Relaxed surfaces of RbGa3Te4 (Pbam)

Miller indices refer to the conventional cell with roughly a = 24.9 Å, b = 10.3 Å, c = 4.2 Å. A slab's termination, or an adsorbate's site, needn't be the most stable one. Unless it was free, the lattice is the bulk crystal's, which may come from another functional.

A (110) slab (24 Ga, 8 Rb and 32 Te atoms), relaxed in r2SCAN+rVV10 with the first 44 atoms held:
64
Lattice="4.1541 0 0 0 26.8825 0 0 0 36.6745" pbc="T T F"
Te 0 7.11 12.138
Rb 2.077 4.103 12.236
Ga 2.077 18.101 12.354
Ga 0 11.547 12.533
Te 2.077 26.848 12.469
Ga 0 25.169 12.972
Ga 0 20.819 14.247
Ga 0 7.559 14.686
Te 2.077 19.14 14.75
Ga 2.077 1.005 14.865
Rb 2.077 15.003 14.983
Te 0 2.613 15.138
Te 0 11.996 15.081
Ga 0 24.676 15.382
Te 2.077 6.011 15.51
Ga 0 9.605 16.053
Te 0 22.293 16.373
Te 2.077 25.937 16.612
Te 0 16.986 17.406
Te 2.077 9.573 17.813
Ga 2.077 6.958 17.944
Rb 2.077 2.907 18.255
Rb 2.077 20.087 18.42
Ga 2.077 16.036 18.731
Te 2.077 13.421 18.861
Te 0 6.008 19.269
Te 2.077 23.94 20.063
Te 0 0.701 20.301
Ga 0 13.389 20.622
Te 2.077 16.983 21.164
Ga 0 25.201 21.292
Te 0 20.382 21.537
Te 0 10.999 21.594
Rb 2.077 7.991 21.692
Ga 2.077 21.989 21.81
Te 2.077 3.854 21.925
Ga 0 15.436 21.988
Ga 0 2.175 22.427
Ga 0 24.708 23.703
Ga 0 11.447 24.142
Te 2.077 23.028 24.205
Ga 2.077 4.893 24.32
Rb 2.077 18.891 24.439
Te 0 15.884 24.536
Te 0 13.07 7.87
Ga 2.077 12.138 9.188
Rb 2.077 15.911 9.176
Te 2.077 9.526 9.421
Te 2.077 20.058 10.639
Te 0 23.718 10.85
Ga 0 9.516 11.158
Te 2.077 13.062 11.671
Ga 0 21.386 11.862
Te 0 16.474 12.123
Te 0 6.521 24.552
Ga 0 1.608 24.812
Te 2.077 9.932 25.003
Ga 0 13.478 25.517
Te 0 26.159 25.825
Te 2.077 2.936 26.035
Te 2.077 13.468 27.254
Rb 2.077 7.083 27.499
Ga 2.077 10.856 27.487
Te 0 9.924 28.804

A (100) slab (12 Ga, 4 Rb and 16 Te atoms), relaxed in r2SCAN+rVV10:
32
Lattice="4.1541 0 0 0 10.2238 0 0 0 39.1932" pbc="T T F"
Te 0 3.904 7.889
Ga 2.077 3 9.217
Rb 2.077 6.739 9.159
Te 2.077 0.368 9.316
Ga 0 0.231 11.07
Te 2.077 3.845 11.727
Te 0 7.958 11.752
Ga 0 2.261 12.447
Ga 0 7.968 14.329
Te 0 2.304 15.034
Te 2.077 6.352 15.006
Ga 0 10.025 15.666
Te 2.077 9.863 17.406
Ga 2.077 7.25 17.468
Rb 2.077 3.399 17.848
Te 0 6.388 18.85
Te 0 1.276 20.343
Rb 2.077 8.511 21.345
Ga 2.077 2.138 21.725
Te 2.077 4.751 21.787
Ga 0 4.913 23.527
Te 2.077 1.24 24.187
Te 0 7.416 24.159
Ga 0 2.856 24.864
Ga 0 7.373 26.746
Te 0 2.846 27.441
Te 2.077 8.957 27.466
Ga 0 5.343 28.123
Te 2.077 5.48 29.878
Rb 2.077 1.627 30.034
Ga 2.077 8.112 29.976
Te 0 9.016 31.304

A (411) slab (48 Ga, 16 Rb and 64 Te atoms), relaxed in r2SCAN+rVV10 with the first 58 atoms held:
128
Lattice="11.0355 0 0 -4.7807 29.2424 0 0 0 30.8655" pbc="T T F"
Te -2.789 27.586 12.468
Ga 2.674 11.131 12.801
Ga 5.194 22.01 12.831
Te 4.29 1.584 12.936
Ga 3.303 23.582 12.9
Ga 2.579 7.279 13.008
Ga 6.664 25.568 13.099
Ga -2.062 15.83 13.447
Ga 6.803 4.877 13.539
Te 5.092 10.572 13.61
Ga 1.299 17.817 13.647
Ga 6.709 1.025 13.745
Ga -0.593 19.389 13.716
Te 7.391 13.813 14.079
Te 0.356 15.355 14.309
Ga 4.471 8.041 14.384
Te 0.3 7.18 14.494
Te -2.872 18.102 14.467
Rb -0.796 25.203 14.582
Te 3.64 17.787 14.747
Rb 5.503 29.102 14.733
Te 1.006 3.061 14.918
Te 6.812 7.069 14.901
Te 1.091 11.466 14.889
Te 1.947 27.907 14.93
Rb 8.57 10.27 15.086
Te -0.602 21.585 15.071
Rb 3.834 14.169 15.237
Te 7.519 2.95 15.324
Ga 3.347 2.089 15.435
Te 5.91 21.271 15.352
Te 2.682 24.017 15.51
Te 6.683 25.56 15.74
Ga 1.11 9.105 16.073
Ga 3.631 19.984 16.103
Ga 1.739 21.556 16.172
Te -2.054 28.801 16.208
Ga 1.016 5.253 16.28
Ga 5.1 23.542 16.371
Ga 7.409 13.804 16.719
Ga 5.239 2.851 16.811
Te 3.528 8.546 16.883
Ga -0.265 15.791 16.919
Ga -2.157 17.363 16.988
Ga 0.364 28.241 17.017
Te 5.827 11.787 17.351
Te -1.207 13.329 17.581
Ga 2.908 6.015 17.656
Te 6.6 16.076 17.739
Te 9.772 5.154 17.766
Rb -2.36 23.177 17.854
Te 2.076 15.761 18.019
Rb 3.94 27.076 18.005
Te 10.478 1.035 18.19
Te 5.249 5.043 18.173
Te -0.473 9.44 18.161
Te 0.383 25.881 18.202
Rb 7.007 8.244 18.358
Te 2.959 11.378 7.92
Te 4.404 7.498 8.104
Te 10.067 3.162 8.471
Rb 0.403 6.452 8.86
Te 5.821 3.664 9.645
Ga 4.023 9.585 9.569
Ga 4.072 12.69 9.729
Te 6.566 12.911 10.138
Ga 5.153 6.208 10.182
Ga 8.39 3.226 10.315
Te -2.136 15.898 10.785
Ga -0.644 17.936 10.847
Te 1.881 17.489 10.948
Rb 0.948 1.478 10.976
Ga 5.885 10.437 10.996
Te 8.235 9.281 11.139
Te 1.852 9.189 11.232
Te 5.059 19.996 11.157
Rb 0.781 27.569 11.246
Te -1.553 20.297 11.304
Te 2.852 5.234 11.423
Rb -0.845 12.353 11.404
Te 1.075 23.795 11.517
Ga 7.078 7.041 11.608
Te 8.288 0.896 11.656
Te 2.616 13.54 11.697
Rb 5.417 16.229 11.802
Ga 2.644 19.921 11.777
Te 8.983 5.193 12.042
Ga 5.047 3.933 12.164
Ga 0.71 21.448 12.241
Te -3.576 23.211 12.23
Te 4.226 25.944 12.224
Ga 0.498 3.281 18.315
Te 5.919 0.979 18.599
Te 4.535 19.363 18.551
Rb 2.3 12.005 18.722
Te -2.031 19.35 18.656
Ga -2.976 29.164 18.723
Te 1.175 22.13 18.755
Te 5.225 23.552 19.037
Ga 2.357 18.094 19.215
Ga 0.473 19.689 19.379
Ga -0.557 7.08 19.454
Ga 3.622 21.636 19.614
Te -3.635 26.709 19.626
Ga 2.233 4.033 19.895
Te 2.011 6.618 20.131
Ga 5.728 11.581 20.145
Ga -1.146 26.819 20.07
Ga 3.679 0.737 20.166
Ga -2.082 13.442 20.193
Ga 7.092 15.032 20.28
Ga 0.636 15.915 20.524
Te 4.182 9.616 20.684
Ga -1.305 17.517 20.817
Te 8.18 11.082 20.851
Te 4.828 13.938 20.898
Te 9.005 7.117 21.465
Te 0.185 13.646 21.541
Rb 6.86 20.451 21.453
Te 2.945 16.996 21.639
Te 3.426 2.833 21.723
Rb 5.504 6.24 21.754
Rb 0.483 9.813 21.918
Te -0.131 28.196 21.883
Te 7.54 16.978 22.001
Te -0.39 19.824 22.008
Ga 2.121 19.356 22.172
Te 3.5 21.479 22.254

A (131) slab (48 Ga, 16 Rb and 64 Te atoms), relaxed in r2SCAN+rVV10 with the first 44 atoms held:
128
Lattice="16.1194 0 0 3.2116 25.0016 0 0 0 27.639" pbc="T T F"
Rb 2.728 16.85 11.725
Ga 9.385 3.855 11.923
Te 8.32 16.305 11.937
Ga 6.303 10.001 12.089
Te 5.676 19.284 12.305
Ga 16.27 22.463 12.454
Ga 12.757 1.983 12.565
Te 7.231 5.162 12.714
Ga 6.604 14.445 12.929
Te 4.587 8.142 13.082
Ga 3.522 20.591 13.096
Te 11.456 22.943 13.19
Rb 10.18 7.596 13.293
Te 15.285 10.553 13.278
Ga 1.797 11.255 13.284
Te 12.13 17.585 13.449
Rb 9.182 20.087 13.393
Ga 8.25 0.507 13.47
Te 1.79 13.822 13.548
Te 5.619 1.194 13.611
Ga 15.839 8.027 13.69
Te 14.774 20.576 13.714
Te 11.041 3.593 13.925
Ga 9.976 16.141 13.949
Te 4.077 22.974 14.028
Te 7.906 10.346 14.091
Rb 16.634 4.082 14.246
Te 13.685 6.584 14.19
Ga 17.565 23.662 14.169
Rb 15.635 16.572 14.345
Te 14.36 1.226 14.449
Ga 7.9 12.914 14.355
Te 10.531 13.616 14.361
Ga 6.174 3.577 14.543
Te 5.109 16.027 14.557
Ga 3.092 9.723 14.71
Te 2.465 19.007 14.925
Ga 13.058 22.186 15.074
Ga 9.546 1.705 15.185
Te 4.02 4.884 15.334
Ga 3.393 14.168 15.549
Te 1.376 7.864 15.702
Ga 16.43 20.314 15.716
Rb 6.968 7.319 15.914
Te 18.446 23.533 7.74
Rb 17.337 19.868 7.883
Te 5.566 11.261 8.072
Te 8.862 14.255 8.116
Te 11.977 1.518 8.334
Te 5.062 20.734 8.469
Rb 6.782 17.355 8.733
Te 3.926 7.257 8.92
Ga 5.831 8.894 8.998
Te 11.804 16.67 9.245
Ga 17.04 24.807 9.407
Ga 7.414 12.717 9.481
Ga 12.291 3.625 9.72
Te 9.099 19.647 9.798
Ga 3.659 22.492 9.784
Te 10.465 5.351 9.998
Ga 10.17 14.987 10.308
Te 7.926 8.491 10.396
Ga 6.929 20.82 10.372
Te 14.935 23.337 10.39
Ga 8.819 11.04 10.643
Rb 12.516 20.051 10.582
Rb 13.527 8.005 10.745
Te 2.238 10.837 10.679
Ga 4.79 11.408 10.722
Te 5.29 13.99 10.713
Te 15.546 17.898 10.829
Ga 11.254 0.856 10.947
Ga 15.257 1.235 10.857
Te 8.712 1.469 11.004
Ga 2.84 8.295 11.095
Te 17.949 20.897 11.123
Te 14.373 3.777 11.176
Te 11.252 10.839 11.182
Ga 13.474 16.41 11.199
Te 1.556 1.364 11.47
Rb 3.881 4.309 11.541
Te 16.9 6.819 11.548
Te 7.43 23.127 11.465
Ga 4.94 23.712 11.508
Ga 11.438 13.444 11.758
Te 13.96 13.978 12.001
Te 11.856 10.191 15.638
Ga 14.378 10.725 15.881
Ga 4.756 0.456 16.131
Te 8.915 17.35 16.091
Rb 5.815 19.859 16.098
Te 2.266 1.042 16.174
Te 8.14 22.804 16.169
Ga 12.342 7.758 16.439
Te 7.867 3.272 16.516
Te 14.563 13.329 16.457
Ga 6.856 15.874 16.544
Te 11.442 20.392 16.463
Te 17.103 22.7 16.635
Ga 14.562 23.313 16.692
Te 10.27 6.271 16.81
Ga 10.559 22.933 16.782
Te 4.406 10.178 16.926
Ga 4.906 12.76 16.917
Rb 12.289 16.164 16.894
Ga 16.997 13.129 16.996
Te 7.458 13.331 16.96
Rb 13.299 4.118 17.057
Te 10.881 0.832 17.249
Te 17.889 15.678 17.243
Ga 2.767 3.349 17.267
Ga 15.645 9.182 17.331
Te 15.351 18.818 17.641
Te 0.598 4.522 17.841
Ga 6.037 1.677 17.855
Ga 13.525 20.544 17.919
Ga 2.282 11.452 18.158
Ga 11.987 24.363 18.232
Te 14.011 7.498 18.394
Ga 3.865 15.274 18.641
Te 5.77 16.911 18.719
Rb 2.914 6.814 18.906
Te 4.634 3.435 19.17
Te 13.839 22.65 19.305
Te 16.953 9.913 19.523
Te 4.13 12.908 19.567
Rb 8.478 4.3 19.756
Te 7.369 0.636 19.899

A (311) slab (48 Ga, 16 Rb and 64 Te atoms), relaxed in r2SCAN+rVV10 with the first 44 atoms held:
128
Lattice="11.0355 0 0 4.6912 27.4124 0 0 0 29.3667" pbc="T T F"
Ga 12.051 26.952 12.531
Te 9.873 2.881 12.736
Te 1.909 10.459 12.688
Te 1.136 6.155 12.814
Te 5.137 7.714 12.859
Te 4.179 13.99 12.872
Te 8.421 10.181 13.004
Te 7.462 16.457 13.017
Te 11.463 18.016 13.062
Te 13.762 21.289 13.14
Te 10.691 13.711 13.188
Ga 5.239 24.631 13.345
Ga 9.252 0.461 13.806
Te 5.872 3.921 13.899
Rb 8.615 6.647 13.922
Ga 9.881 16.088 13.929
Ga 6.519 14.092 13.968
Ga 5.145 20.831 14.01
Te 9.772 27.032 14.019
Ga 8.411 12.523 14.087
Rb 2.315 2.758 14.237
Te 5.249 26.97 14.436
Te 10.478 22.992 14.931
Rb 8.72 19.792 15.129
Ga 2.624 10.027 15.279
Te 5.955 22.93 15.348
Ga 5.89 1.719 15.357
Ga 1.155 6.462 15.437
Ga 4.516 8.458 15.398
Rb 13.456 15.903 15.445
Te 5.164 18.629 15.468
Ga 12.819 22.089 15.56
Ga 10.487 25.331 16.021
Te 8.309 1.26 16.227
Te 11.38 8.838 16.178
Te 10.608 4.534 16.305
Te 3.573 6.093 16.349
Te 2.615 12.369 16.363
Te 6.857 8.56 16.494
Te 5.899 14.836 16.508
Te 9.9 16.395 16.552
Te 12.198 19.669 16.63
Te 9.127 12.09 16.679
Ga 14.711 23.01 16.836
Te 14.028 26.595 7.574
Rb 11.939 23.378 7.991
Te 7.7 25.134 7.97
Rb 5.598 19.516 8.371
Te 8.274 22.47 8.535
Ga 9.001 3.722 8.704
Te 11.47 4.513 9.081
Te 6.056 15.792 9.103
Ga 9.073 1.239 9.16
Ga 4.209 9.94 9.187
Te 2.707 7.899 9.309
Te 9.856 12.191 9.279
Ga 4.591 25.575 9.3
Te 6.735 9.582 9.362
Te 3.354 12.34 9.415
Te 9.116 18.358 9.431
Te 13.085 19.835 9.438
Te 4.312 22.941 9.655
Te 12.448 15.509 9.759
Rb 10.152 8.042 10.076
Ga 7.488 12.092 10.089
Te 7.463 5.383 10.224
Rb 3.964 4.476 10.291
Ga 11.57 17.934 10.251
Ga 6.702 26.202 10.278
Ga 11.049 2.18 10.37
Ga 5.544 13.669 10.375
Ga 8.335 16.088 10.426
Te 6.709 1.165 10.504
Ga 10.209 14.478 10.557
Te 2.458 1.284 10.708
Ga 6.714 22.496 10.658
Te 12.111 24.655 11.335
Rb 10.394 21.337 11.547
Rb 3.913 17.678 11.758
Ga 7.431 3.318 11.855
Ga 4.123 11.537 11.95
Ga 2.676 8.045 11.972
Ga 6.046 10.016 12.006
Te 6.747 20.249 11.984
Ga 14.381 23.671 12.101
Te 7.588 24.508 12.087
Te 8.138 25.454 17.279
Ga 12.382 26.291 17.266
Te 4.288 2.301 17.382
Ga 6.913 11.012 17.417
Ga 4.989 12.533 17.36
Ga 8.36 14.504 17.394
Ga 3.605 19.232 17.512
Rb 7.122 4.871 17.608
Rb 0.642 1.213 17.82
Te 14.651 25.307 18.032
Ga 4.322 0.053 18.709
Te 8.577 21.266 18.659
Ga 11.863 8.072 18.81
Ga 2.7 6.461 18.94
Te 4.326 21.384 18.863
Ga 5.491 8.881 18.992
Ga 11.022 20.369 18.996
Ga 10.501 4.616 19.116
Te 3.573 17.167 19.142
Rb 7.072 18.073 19.076
Ga 9.024 23.76 19.088
Ga 3.548 10.457 19.277
Rb 11.919 14.508 19.291
Te 9.624 7.04 19.608
Te 11.415 27.021 19.712
Te 8.986 2.715 19.929
Te 1.92 4.192 19.935
Te 7.681 10.21 19.952
Te 4.301 12.968 20.005
Te 12.215 10.359 20.087
Te 8.328 14.651 20.058
Ga 11.136 24.387 20.067
Ga 6.827 12.61 20.18
Ga 12.998 21.311 20.207
Te 4.979 6.758 20.263
Te 10.601 18.037 20.285
Ga 13.07 18.828 20.663
Te 2.761 0.08 20.832
Rb 5.438 3.034 20.995
Te 8.027 24.828 21.397
Rb 14.823 26.584 21.376
Te 12.734 23.367 21.793

A (421) slab (48 Ga, 16 Rb and 64 Te atoms), relaxed in r2SCAN+rVV10 with the first 64 atoms held:
128
Lattice="13.1739 0 0 -2.6948 28.0077 0 0 0 30.2542" pbc="T T F"
Te 2.179 17.443 12.219
Ga 6.824 9.666 12.437
Ga 6.328 16.525 12.526
Ga 10.901 20.061 12.516
Rb 5.227 24.181 12.474
Te 1.593 25.118 12.649
Ga 8.044 2.383 12.791
Ga 6.09 5.897 12.826
Te 12.256 6.781 12.899
Ga -0.387 23.399 12.959
Te 4.883 14.285 13.056
Te 4.735 20.63 13.197
Rb 1.21 9.72 13.355
Te 8.18 26.511 13.371
Te 6.869 0.042 13.516
Te 12.193 2.661 13.719
Te 3.526 6.245 13.674
Te 8.85 8.864 13.876
Te 4.844 10.402 14.021
Rb -1.36 27.194 14.037
Te 8.289 16.283 14.195
Te 8.141 22.629 14.336
Ga 0.237 13.514 14.433
Te 3.463 2.125 14.494
Ga 9.628 3.009 14.567
Ga 7.675 6.523 14.601
Te 11.431 11.795 14.744
Rb 7.797 12.733 14.918
Ga 2.123 16.852 14.876
Ga 6.696 20.389 14.867
Ga 6.2 27.248 14.955
Te -0.441 15.959 15.08
Te 10.845 19.47 15.174
Ga 4.204 8.182 15.299
Rb 2.608 22.696 15.336
Ga 3.708 15.041 15.387
Ga 8.281 18.577 15.378
Te -1.026 23.634 15.51
Ga 5.424 0.899 15.653
Ga 3.471 4.413 15.688
Te 9.636 5.297 15.76
Ga 10.167 21.915 15.821
Te 2.263 12.8 15.918
Te 2.115 19.146 16.059
Rb 11.764 8.235 16.217
Te 5.561 25.027 16.233
Te 1.554 26.566 16.378
Te 0.906 4.76 16.535
Te 9.573 1.177 16.581
Te 6.23 7.38 16.738
Te 2.224 8.918 16.883
Rb 9.195 25.71 16.899
Te 5.669 14.799 17.057
Te 5.521 21.145 17.198
Ga 10.791 12.03 17.295
Te 0.843 0.64 17.356
Ga 7.009 1.525 17.428
Ga 5.055 5.038 17.463
Te 8.811 10.311 17.606
Ga -0.497 15.368 17.738
Ga 4.076 18.904 17.729
Rb 5.177 11.249 17.78
Ga 3.58 25.763 17.817
Te 8.225 17.986 18.036
Te 8.507 9.328 7.905
Te 9.361 5.375 8.476
Te 3.351 14.906 8.987
Ga 5.155 16.618 9.345
Te 4.636 19.118 9.517
Rb 8.606 25.963 9.462
Ga 8.84 7.517 9.837
Ga 9.299 10.651 9.864
Te 7.491 15.927 10.1
Te 7.609 22.251 10.131
Rb 4.131 11.412 10.251
Te 0.457 0.348 10.54
Te 9.417 1.431 10.662
Ga 9.291 4.113 10.656
Te 6.208 7.698 10.81
Te 11.601 10.429 10.889
Te 10.837 17.966 10.975
Rb 4.002 0.4 11.077
Ga 6.641 20.115 11.06
Ga 8.357 18.276 11.16
Te 6.513 3.817 11.294
Te 7.538 11.953 11.258
Te 10.817 24.16 11.468
Ga 2.795 14.979 11.585
Ga 10.329 8.193 11.719
Te 0.917 13.24 11.859
Ga 11.629 0.728 12.009
Rb 10.599 14.249 11.981
Ga 9.487 22.032 12.013
Ga 4.609 18.224 12.143
Ga 10.936 4.665 12.47
Te 0.244 20.897 12.494
Ga 2.163 2.757 17.784
Te 10.161 14.533 17.76
Ga 5.795 17.205 18.111
Ga 1.47 6.694 18.245
Ga 0.917 13.398 18.241
Rb -0.195 21.181 18.273
Te 9.487 22.189 18.395
Ga 0.075 27.236 18.535
Ga 7.609 20.45 18.67
Te -0.413 11.269 18.786
Te 6.586 3.604 18.961
Te 2.866 23.477 18.997
Ga 2.047 17.154 19.095
Rb 9.097 7.021 19.177
Ga 3.763 15.314 19.194
Te -0.433 17.463 19.28
Te -1.197 25 19.365
Te 4.196 27.732 19.444
Ga 3.808 3.309 19.599
Te 3.682 5.991 19.592
Te -0.531 7.073 19.714
Rb 6.273 24.017 20.003
Te 2.795 13.178 20.123
Te 2.913 19.502 20.154
Ga 1.106 24.778 20.391
Ga 1.564 27.913 20.418
Te 5.769 16.311 20.737
Rb 1.798 9.466 20.792
Ga 5.249 18.811 20.91
Te 7.053 20.523 21.268
Te 3.738 2.047 21.778
Te 1.898 26.101 22.349

A (511) slab (48 Ga, 16 Rb and 64 Te atoms), relaxed in r2SCAN+rVV10 with the first 46 atoms held:
128
Lattice="11.0355 0 0 -3.2169 31.4392 0 0 0 28.7412" pbc="T T F"
Te 4.29 2.632 12.046
Rb -0.902 13.403 12.044
Te -1.308 21.257 12.244
Te 5.204 20.915 12.49
Rb 5.398 17.265 12.6
Ga 2.579 8.289 12.71
Ga 6.709 1.991 12.793
Ga 2.674 12.142 12.905
Ga 6.803 5.845 12.988
Rb 0.767 28.307 13.097
Te 0.962 24.658 13.208
Te 7.474 24.316 13.454
Rb 10.284 0.73 13.653
Te 5.092 11.501 13.652
Te 3.511 30.96 13.725
Te 4.245 27.031 13.897
Ga 8.973 16.748 14.037
Ga 5.194 22.958 14.067
Te 1.006 3.895 14.171
Te 0.3 8.036 14.178
Ga 4.471 8.904 14.158
Ga 3.303 24.514 14.299
Te -2.789 28.541 14.286
Ga 1.299 18.703 14.442
Te 7.391 14.676 14.455
Ga 3.347 2.874 14.583
Te 7.519 3.742 14.563
Te 6.812 7.883 14.571
Ga -0.593 20.259 14.674
Ga 6.664 26.469 14.704
Te 0.356 16.186 14.844
Te 1.091 12.257 15.016
Te 2.726 0.277 15.089
Rb 8.57 11.047 15.088
Te 8.163 18.901 15.287
Te 3.64 18.559 15.534
Rb 3.834 14.91 15.644
Ga 1.016 5.933 15.753
Ga 1.928 31.075 15.836
Ga 1.11 9.786 15.949
Ga 5.239 3.489 16.032
Rb -0.796 25.952 16.141
Te -0.602 22.302 16.251
Te 5.91 21.96 16.497
Te 3.528 9.146 16.695
Rb 5.503 29.814 16.697
Te 4.492 9.096 7.778
Te 3.244 13.018 8.152
Te -0.47 19.457 8.416
Ga 1.044 21.465 8.713
Rb 1.044 15.95 8.841
Te 5.694 5.013 8.888
Te 3.536 20.969 8.895
Te 4.375 17.197 9.076
Rb 7.011 19.765 9.345
Te 6.679 23.663 9.308
Ga 4.1 11.005 9.54
Te 0.232 23.751 9.477
Ga 5.111 7.58 9.665
Ga 4.391 14.732 9.765
Te 2.892 27.091 9.934
Rb 2.325 30.721 10.045
Ga 7.769 4.425 10.234
Ga 4.4 23.151 10.268
Rb 0.975 2.92 10.388
Te 6.759 14.004 10.542
Te -1.762 26.798 10.518
Te 8.299 1.967 10.635
Ga 2.47 24.728 10.735
Te 5.923 29.63 10.806
Te 2.841 6.457 10.867
Ga 7.027 25.616 11.045
Ga 7.085 8.213 11.074
Te 1.883 10.331 11.14
Te 8.302 10.381 11.126
Ga 5.935 11.609 11.052
Ga -0.535 19.034 11.057
Te -1.14 31.044 11.212
Ga 5.149 27.193 11.305
Te 9.034 6.291 11.438
Te 8.914 17.029 11.36
Ga 2.782 20.794 11.531
Ga 4.947 5.091 11.572
Ga -2.684 29.009 11.584
Te 1.886 18.354 11.839
Ga 0.947 22.422 11.809
Te 2.71 14.583 12.014
Te 1.892 28.634 16.727
Ga 3.655 20.795 16.932
Te 2.715 24.863 16.902
Ga 2.871 6.687 17.17
Ga 7.285 14.208 17.157
Ga 1.82 22.423 17.21
Te 9.82 5.486 17.303
Ga -0.547 16.024 17.437
Te 6.723 26.188 17.381
Te 5.741 12.173 17.529
Te 5.936 1.446 17.601
Te 10.552 1.396 17.615
Ga 1.883 0.169 17.689
Ga 0.734 3.564 17.667
Ga 8.61 17.601 17.697
Ga 5.136 24.183 17.685
Te 4.978 5.321 17.874
Te -1.321 13.587 17.936
Ga 2.132 18.489 18.006
Te -0.481 9.811 18.106
Te 6.364 16.419 18.223
Te -2.157 29.213 18.199
Rb 6.844 8.858 18.354
Ga 0.049 7.352 18.507
Ga 0.202 20.066 18.473
Rb 2.276 12.496 18.696
Te 1.71 16.126 18.807
Ga 0.211 28.485 18.976
Ga 2.708 4.198 19.076
Ga 3.718 0.772 19.201
Te 4.37 19.466 19.265
Te 8.959 19.554 19.433
Rb 8.627 23.452 19.396
Te 0.226 26.02 19.665
Te 1.065 22.248 19.846
Te 2.124 6.765 19.853
Rb 3.558 27.267 19.9
Ga 3.557 21.752 20.028
Te 5.072 23.76 20.325
Te 1.358 30.199 20.589
Te 3.326 2.681 20.963

A (321) slab (48 Ga, 16 Rb and 64 Te atoms), relaxed in r2SCAN+rVV10 with the first 67 atoms held:
128
Lattice="13.1739 0 0 -5.3146 26.6773 0 0 0 31.3764" pbc="T T F"
Ga 4.204 7.385 12.387
Te 2.263 12.044 12.507
Te 5.521 20.477 12.885
Ga 3.58 25.136 13.004
Ga 3.471 3.68 13.178
Te 9.636 4.567 13.155
Rb -1.41 7.537 13.294
Te 5.669 14.153 13.425
Ga 5.424 0.183 13.52
Ga 4.076 18.307 13.652
Te 6.23 6.742 13.904
Te 2.224 8.288 13.883
Rb -0.012 20.651 13.871
Te -3.646 21.602 13.944
Te 0.906 4.116 13.983
Ga 10.791 11.426 13.959
Ga -0.497 14.792 14.041
Te 8.225 17.427 14.056
Te 10.113 13.926 14.34
Te 9.573 0.559 14.413
Ga 5.661 16.561 14.355
Ga 7.547 19.927 14.437
Te 8.811 9.75 14.452
Rb 5.177 10.701 14.525
Te 2.941 23.065 14.513
Te -1.066 24.61 14.492
Ga 1.088 13.045 14.744
Ga 5.055 4.492 14.876
Te -0.504 17.199 14.971
Rb 6.575 23.815 15.102
Te 0.843 0.108 15.241
Ga 7.009 0.995 15.218
Ga 1.585 6.217 15.392
Te -0.356 10.875 15.511
Te 2.901 19.309 15.889
Ga 0.96 23.967 16.009
Ga 0.851 2.511 16.182
Te 7.016 3.398 16.16
Rb 9.144 6.369 16.299
Te 3.049 12.984 16.43
Ga -2.511 25.691 16.525
Ga 1.457 17.138 16.657
Te 3.611 5.573 16.908
Te -0.396 7.119 16.888
Rb -2.632 19.483 16.876
Te 6.908 20.434 16.949
Te 11.46 2.948 16.988
Ga 8.172 10.257 16.964
Ga 10.058 13.623 17.046
Te 5.606 16.258 17.061
Te 7.493 12.757 17.345
Ga 3.041 15.392 17.36
Ga 4.927 18.758 17.442
Te 1.639 26.067 17.417
Te 6.191 8.581 17.457
Rb 2.557 9.532 17.53
Te 0.321 21.896 17.518
Te -3.686 23.441 17.497
Ga -1.532 11.877 17.748
Ga 2.436 3.324 17.88
Te -3.124 16.03 17.975
Rb 3.955 22.646 18.106
Te 6.083 25.617 18.245
Ga -0.926 26.504 18.223
Ga 12.139 5.048 18.396
Te 10.198 9.706 18.516
Te 0.282 18.14 18.894
Te 5.865 6.557 7.921
Te 0.801 12.245 8.444
Te 2.199 16.409 8.479
Ga 2.681 13.915 8.636
Te 5.288 19.472 8.704
Rb -0.825 25.726 8.812
Te 6.649 2.638 8.918
Te 4.964 13.285 9.561
Ga 6.669 8.087 9.724
Te 8.388 21.776 9.822
Ga 4.271 17.513 9.92
Ga 6.17 4.959 10.029
Rb 1.51 8.907 10.045
Te 8.389 15.588 10.18
Ga 5.891 15.687 10.477
Rb 3.002 22.026 10.514
Ga 7.041 19.738 10.657
Te 8.972 7.936 10.752
Te -0.803 22.765 10.921
Te 3.563 5.255 10.982
Te 4.921 9.529 10.979
Ga 0.149 12.592 10.987
Ga 1.878 15.826 11.139
Ga 6.683 1.725 11.281
Te -2.074 18.611 11.33
Ga -2.768 21.142 11.317
Te -1.676 10.833 11.449
Rb 8.046 11.958 11.421
Te -0.616 15.078 11.385
Ga 8.58 17.944 11.384
Te 1.487 25.752 11.51
Te 5.535 24.404 11.586
Te 2.315 18.336 11.734
Ga 7.694 5.814 11.826
Ga 3.599 14.19 11.833
Te 3.862 1.441 11.898
Rb -4.017 24.686 11.971
Ga 8.279 2.452 13.059
Ga -0.631 15.734 18.093
Ga 12.757 1.07 18.402
Ga 1.003 13.863 18.59
Ga -1.628 22.8 19.01
Rb 6.528 5.478 19.389
Te 3.992 2.073 19.509
Ga 7.985 24.316 19.562
Te 0.224 11.758 19.707
Te 10.087 5.547 19.809
Ga 2.566 17.456 19.816
Te 1.091 4.495 19.898
Rb 7.917 18.481 20.002
Te 4.318 19.256 19.998
Te 3.037 14.946 20.053
Ga 1.219 1.818 20.158
Te -1.074 24.944 20.414
Te -2.265 20.665 20.462
Te 6.746 22.132 20.594
Rb -0.885 8.054 20.747
Ga -3.684 25.19 21.34
Ga -4.097 22.063 21.636
Te 1.063 0.788 22.445
Te -3.45 23.623 23.464
